Relaxed structures from a DFT study of AlMe3 adsorbed on α-cristobalite SiO2(101) with 4.9 F per nm²

They can include metastable forms and reference structures, such as a clean host or a free molecule. Learned potentials proposed many of the starting structures, and made any amorphous part.

A slab (AlC3F8H17O56Si32), relaxed in r2SCAN+rVV10 with the first 40 atoms held:
117
Lattice="12.8567 0 0 -2.0524 12.6918 0 0 0 29" pbc="T T F"
H 7.08 2.814 5
H 3.353 5.987 5
H -0.375 9.16 5
H 8.755 12.333 5
H 1.73 0.184 5.474
H 10.859 3.357 5.474
H 7.132 6.53 5.474
H 3.405 9.703 5.474
O 5.86 1.102 6.332
O 2.133 4.275 6.332
O 11.262 7.448 6.332
O 7.535 10.621 6.332
Si 6.589 2.542 6.355
Si 2.862 5.715 6.355
Si -0.866 8.888 6.355
Si 8.264 12.061 6.355
Si 2.254 0.294 6.843
O 9.267 0.518 6.773
Si 11.383 3.467 6.843
O 5.539 3.691 6.773
Si 7.656 6.64 6.843
O 1.812 6.864 6.773
Si 3.929 9.813 6.843
O 10.941 10.037 6.773
O 0 2.816 6.898
O 9.129 5.989 6.898
O 5.402 9.162 6.898
O 1.675 12.335 6.898
Si 5.232 0.017 7.345
O 2.383 1.84 7.29
Si 1.505 3.19 7.345
O 11.512 5.013 7.29
Si 10.634 6.363 7.345
O 7.785 8.186 7.29
Si 6.907 9.536 7.345
O 4.058 11.358 7.29
O 7.806 2.577 7.414
O 4.078 5.75 7.414
O 0.351 8.923 7.414
O 9.48 12.096 7.414
Si 9.104 1.718 7.846
Si 5.376 4.892 7.845
Si 1.649 8.065 7.843
Si 10.778 11.238 7.845
O 10.407 2.673 7.866
O 6.68 5.847 7.865
O 2.952 9.021 7.867
O -0.772 12.19 7.865
O 5.263 0.638 8.837
O 1.538 3.827 8.83
O 10.663 6.989 8.834
O 6.941 10.166 8.833
O 8.898 1.122 9.33
O 5.176 4.296 9.329
O 1.443 7.474 9.328
O 10.577 10.646 9.332
Si 4.72 0.355 10.328
O 0.249 2.082 10.27
Si 0.976 3.524 10.313
O 9.377 5.271 10.323
Si 10.123 6.706 10.329
O 5.666 8.436 10.308
Si 6.395 9.878 10.323
O 1.942 11.598 10.324
O 3.662 1.495 10.745
O -0.086 4.657 10.742
O 9.08 7.861 10.75
O 5.341 11.025 10.742
Si 9.514 1.268 10.819
Si 5.787 4.437 10.821
Si 2.064 7.587 10.816
Si -1.677 10.802 10.824
O 10.985 0.608 10.875
O 7.258 3.779 10.883
O 3.546 6.957 10.855
O -0.202 10.143 10.885
O 9.656 2.819 11.241
O 5.934 5.988 11.248
O -1.524 12.352 11.241
Si 12.491 0.996 11.29
Si 8.765 4.155 11.31
Si 5.048 7.328 11.298
O 2.185 9.14 11.266
Si 1.311 10.478 11.283
O 5.933 0.394 11.388
O 2.189 3.552 11.378
O 11.347 6.742 11.378
O 7.607 9.917 11.386
O 8.538 0.485 11.832
Si 3.497 2.713 11.796
O 4.799 3.657 11.823
Si -0.223 5.871 11.804
O 1.112 6.767 11.81
Si 8.911 9.07 11.807
O 10.207 10.021 11.834
Si 5.185 12.234 11.802
F 12.522 1.615 12.732
F 8.793 4.722 12.775
F 5.063 7.906 12.759
F 1.363 11.085 12.764
F 3.297 2.131 13.236
F -0.437 5.288 13.239
F 8.702 8.492 13.246
F 4.97 11.65 13.239
H -0.568 8.7 13.341
H -1.777 11.653 14.092
H 0.875 8.085 14.167
H 1.493 0.22 14.33
C 0.017 8.754 14.266
C -0.918 11.947 14.702
Al 0.497 10.595 14.768
H -0.624 8.319 15.042
H 2.987 10.32 15.371
H 2.479 11.987 15.635
C 2.162 10.944 15.726
H -1.308 12.141 15.707
H 2.061 10.744 16.798

A slab (AlC3F8H17O56Si32), relaxed in r2SCAN+rVV10 with the first 40 atoms held:
117
Lattice="12.8567 0 0 -2.0524 12.6918 0 0 0 29" pbc="T T F"
H 7.08 2.814 5
H 3.353 5.987 5
H -0.375 9.16 5
H 8.755 12.333 5
H 1.73 0.184 5.474
H 10.859 3.357 5.474
H 7.132 6.53 5.474
H 3.405 9.703 5.474
O 5.86 1.102 6.332
O 2.133 4.275 6.332
O 11.262 7.448 6.332
O 7.535 10.621 6.332
Si 6.589 2.542 6.355
Si 2.862 5.715 6.355
Si -0.866 8.888 6.355
Si 8.264 12.061 6.355
Si 2.254 0.294 6.843
O 9.267 0.518 6.773
Si 11.383 3.467 6.843
O 5.539 3.691 6.773
Si 7.656 6.64 6.843
O 1.812 6.864 6.773
Si 3.929 9.813 6.843
O 10.941 10.037 6.773
O 0 2.816 6.898
O 9.129 5.989 6.898
O 5.402 9.162 6.898
O 1.675 12.335 6.898
Si 5.232 0.017 7.345
O 2.383 1.84 7.29
Si 1.505 3.19 7.345
O 11.512 5.013 7.29
Si 10.634 6.363 7.345
O 7.785 8.186 7.29
Si 6.907 9.536 7.345
O 4.058 11.358 7.29
O 7.806 2.577 7.414
O 4.078 5.75 7.414
O 0.351 8.923 7.414
O 9.48 12.096 7.414
Si 9.104 1.718 7.845
Si 5.376 4.892 7.843
Si 1.649 8.065 7.845
Si 10.778 11.237 7.846
O 10.407 2.674 7.866
O 6.679 5.848 7.867
O 2.955 9.017 7.866
O -0.775 12.192 7.865
O 5.266 0.654 8.83
O 1.534 3.816 8.835
O 10.668 6.993 8.833
O 6.938 10.158 8.837
O 8.903 1.122 9.329
O 5.17 4.301 9.328
O 1.447 7.473 9.331
O 10.573 10.641 9.33
Si 4.704 0.351 10.313
O 0.248 2.097 10.322
Si 0.993 3.532 10.329
O 9.394 5.263 10.309
Si 10.123 6.704 10.324
O 5.671 8.424 10.323
Si 6.396 9.873 10.327
O 1.925 11.6 10.269
O 3.642 1.483 10.743
O 9.068 7.851 10.743
O 5.336 11.012 10.745
Si 9.514 1.263 10.821
Si 5.791 4.414 10.816
O -0.05 4.687 10.751
Si 2.05 7.628 10.823
Si -1.668 10.786 10.819
O 10.986 0.606 10.883
O 7.273 3.784 10.856
O 3.526 6.969 10.882
O -0.196 10.127 10.874
O 9.66 2.814 11.248
O 2.204 9.178 11.24
O -1.526 12.338 11.242
Si 12.493 0.982 11.31
Si 8.775 4.154 11.299
O 5.912 5.966 11.267
Si 5.038 7.306 11.282
Si 1.31 10.514 11.29
O 5.917 0.379 11.378
O 2.217 3.567 11.378
O 11.335 6.744 11.385
O 7.608 9.912 11.388
O 8.527 0.482 11.823
Si 3.505 2.697 11.804
O 4.839 3.593 11.81
Si -0.218 5.896 11.807
O 1.078 6.847 11.834
Si 8.912 9.061 11.803
O 10.213 10.003 11.831
Si 5.172 12.231 11.796
F 1.341 11.133 12.732
F 12.521 1.549 12.775
F 8.79 4.732 12.76
F 5.086 7.913 12.762
F 3.291 2.115 13.239
F -0.427 5.319 13.247
F 8.697 8.477 13.239
F 4.971 11.648 13.236
H 3.16 5.527 13.323
H 1.931 8.476 14.078
H 4.594 4.912 14.165
C 3.735 5.582 14.255
H 3.145 9.738 14.321
C 2.789 8.771 14.69
Al 4.208 7.424 14.759
H 3.083 5.148 15.023
H 6.696 7.162 15.375
H 6.177 8.826 15.637
C 5.865 7.781 15.726
H 2.397 8.962 15.695
H 5.76 7.579 16.797

A slab (AlC3F8H17O56Si32), relaxed in r2SCAN+rVV10 with the first 40 atoms held:
117
Lattice="12.8567 0 0 -2.0524 12.6918 0 0 0 29" pbc="T T F"
H 7.08 2.814 5
H 3.353 5.987 5
H -0.375 9.16 5
H 8.755 12.333 5
H 1.73 0.184 5.474
H 10.859 3.357 5.474
H 7.132 6.53 5.474
H 3.405 9.703 5.474
O 5.86 1.102 6.332
O 2.133 4.275 6.332
O 11.262 7.448 6.332
O 7.535 10.621 6.332
Si 6.589 2.542 6.355
Si 2.862 5.715 6.355
Si -0.866 8.888 6.355
Si 8.264 12.061 6.355
Si 2.254 0.294 6.843
O 9.267 0.518 6.773
Si 11.383 3.467 6.843
O 5.539 3.691 6.773
Si 7.656 6.64 6.843
O 1.812 6.864 6.773
Si 3.929 9.813 6.843
O 10.941 10.037 6.773
O 0 2.816 6.898
O 9.129 5.989 6.898
O 5.402 9.162 6.898
O 1.675 12.335 6.898
Si 5.232 0.017 7.345
O 2.383 1.84 7.29
Si 1.505 3.19 7.345
O 11.512 5.013 7.29
Si 10.634 6.363 7.345
O 7.785 8.186 7.29
Si 6.907 9.536 7.345
O 4.058 11.358 7.29
O 7.806 2.577 7.414
O 4.078 5.75 7.414
O 0.351 8.923 7.414
O 9.48 12.096 7.414
Si 9.104 1.718 7.847
Si 5.376 4.891 7.845
Si 1.649 8.064 7.847
Si 10.78 11.241 7.839
O 10.407 2.673 7.865
O 6.68 5.847 7.865
O 2.953 9.019 7.865
O -0.773 12.194 7.865
O 5.262 0.642 8.835
O 1.534 3.815 8.835
O 10.659 6.992 8.836
O 6.937 10.16 8.837
O 8.904 1.124 9.333
O 5.174 4.294 9.329
O 1.448 7.471 9.332
O 10.582 10.646 9.322
Si 4.705 0.368 10.325
O 0.228 2.103 10.313
Si 0.971 3.539 10.322
O 9.361 5.253 10.29
Si 10.101 6.688 10.318
O 5.607 8.446 10.293
Si 6.356 9.876 10.315
O 1.912 11.624 10.322
O 3.661 1.528 10.73
O -0.07 4.702 10.725
O 9.035 7.83 10.741
O 5.324 11.04 10.73
Si 9.508 1.268 10.828
Si 5.776 4.448 10.822
Si 2.043 7.619 10.83
Si -1.664 10.8 10.81
O 10.979 0.611 10.897
O 7.244 3.783 10.899
O 3.51 6.95 10.909
O -0.199 10.135 10.891
O 5.923 6.004 11.231
O 2.199 9.173 11.243
O -1.53 12.347 11.244
Si 12.486 0.992 11.316
O 9.645 2.82 11.252
Si 8.756 4.156 11.305
Si 5.022 7.333 11.303
Si 1.308 10.509 11.317
O 5.917 0.406 11.388
O 2.182 3.573 11.388
O 11.299 6.729 11.393
O 7.563 9.887 11.392
O 8.524 0.487 11.832
Si 3.491 2.73 11.797
O 4.787 3.682 11.832
Si -0.241 5.895 11.804
O 1.05 6.852 11.834
Si 8.895 9.072 11.751
O 10.191 10.002 11.783
Si 5.166 12.243 11.799
F 12.534 1.575 12.773
F 8.803 4.758 12.756
F 5.089 7.918 12.76
F 1.344 11.081 12.779
F 3.291 2.136 13.232
F -0.437 5.279 13.228
F 8.731 8.5 13.233
F 4.961 11.646 13.231
H -0.974 8.866 13.635
H 8.526 11.318 14
H 10.25 11.676 14.134
H 11.469 7.419 14.567
C -1.355 8.512 14.599
C 9.411 11.184 14.635
Al 9.758 9.292 15.064
H -0.595 8.775 15.342
H 9.204 11.759 15.543
H 8.596 7.283 16.171
H 7.54 8.695 16.23
C 8.58 8.367 16.315
H 8.876 8.546 17.354

A slab (AlC3F8H17O56Si32), relaxed in r2SCAN+rVV10 with the first 40 atoms held:
117
Lattice="12.8567 0 0 -2.0524 12.6918 0 0 0 29" pbc="T T F"
H 7.08 2.814 5
H 3.353 5.987 5
H -0.375 9.16 5
H 8.755 12.333 5
H 1.73 0.184 5.474
H 10.859 3.357 5.474
H 7.132 6.53 5.474
H 3.405 9.703 5.474
O 5.86 1.102 6.332
O 2.133 4.275 6.332
O 11.262 7.448 6.332
O 7.535 10.621 6.332
Si 6.589 2.542 6.355
Si 2.862 5.715 6.355
Si -0.866 8.888 6.355
Si 8.264 12.061 6.355
Si 2.254 0.294 6.843
O 9.267 0.518 6.773
Si 11.383 3.467 6.843
O 5.539 3.691 6.773
Si 7.656 6.64 6.843
O 1.812 6.864 6.773
Si 3.929 9.813 6.843
O 10.941 10.037 6.773
O 0 2.816 6.898
O 9.129 5.989 6.898
O 5.402 9.162 6.898
O 1.675 12.335 6.898
Si 5.232 0.017 7.345
O 2.383 1.84 7.29
Si 1.505 3.19 7.345
O 11.512 5.013 7.29
Si 10.634 6.363 7.345
O 7.785 8.186 7.29
Si 6.907 9.536 7.345
O 4.058 11.358 7.29
O 7.806 2.577 7.414
O 4.078 5.75 7.414
O 0.351 8.923 7.414
O 9.48 12.096 7.414
Si 9.104 1.718 7.846
Si 5.376 4.891 7.846
Si 1.649 8.064 7.845
Si 10.778 11.238 7.843
O 10.409 2.671 7.866
O 6.68 5.846 7.865
O 2.953 9.02 7.865
O -0.775 12.194 7.866
O 5.267 0.647 8.833
O 1.539 3.816 8.835
O 10.667 7 8.83
O 6.936 10.162 8.835
O 8.904 1.127 9.332
O 5.17 4.295 9.33
O 1.448 7.469 9.329
O 10.573 10.649 9.329
Si 4.722 0.359 10.324
O 0.268 2.078 10.308
Si 0.993 3.528 10.323
O 9.376 5.257 10.271
Si 10.106 6.698 10.314
O 5.652 8.445 10.325
Si 6.397 9.88 10.329
O 1.943 11.608 10.311
O 3.667 1.505 10.742
O -0.067 4.665 10.744
O 9.047 7.833 10.744
Si 9.506 1.284 10.825
Si 5.786 4.441 10.819
Si 2.06 7.609 10.821
Si -1.663 10.763 10.817
O 5.354 11.035 10.75
O 10.982 0.626 10.887
O 7.257 3.781 10.875
O 3.532 6.953 10.882
O -0.181 10.133 10.856
O 9.658 2.835 11.24
O 5.929 5.992 11.241
Si 12.496 0.965 11.276
Si 8.762 4.17 11.29
Si 5.038 7.328 11.311
O 2.205 9.159 11.25
Si 1.321 10.5 11.301
O -1.54 12.317 11.265
O 5.935 0.401 11.385
O 2.202 3.562 11.387
O 11.32 6.724 11.377
O 7.621 9.918 11.378
O 8.534 0.502 11.836
Si 3.509 2.714 11.802
O 4.808 3.659 11.831
Si -0.23 5.883 11.795
O 1.073 6.825 11.822
Si 8.908 9.048 11.805
O 10.241 9.945 11.812
Si 5.185 12.244 11.808
F 8.792 4.787 12.733
F 12.556 1.587 12.751
F 5.065 7.894 12.776
F 1.336 11.078 12.762
F 3.296 2.13 13.239
F -0.431 5.301 13.235
F 8.694 8.467 13.241
F 4.976 11.665 13.246
H 8.611 11.888 13.385
H 9.423 2.135 14.091
H 10.095 11.314 14.163
H 10.618 3.418 14.32
C 9.223 11.96 14.291
C 10.279 2.448 14.696
Al 11.722 1.125 14.764
H 8.62 11.51 15.088
H 1.368 0.923 15.351
H 0.819 2.582 15.579
C 0.53 1.534 15.699
H 9.888 2.638 15.702
H 0.444 1.359 16.776
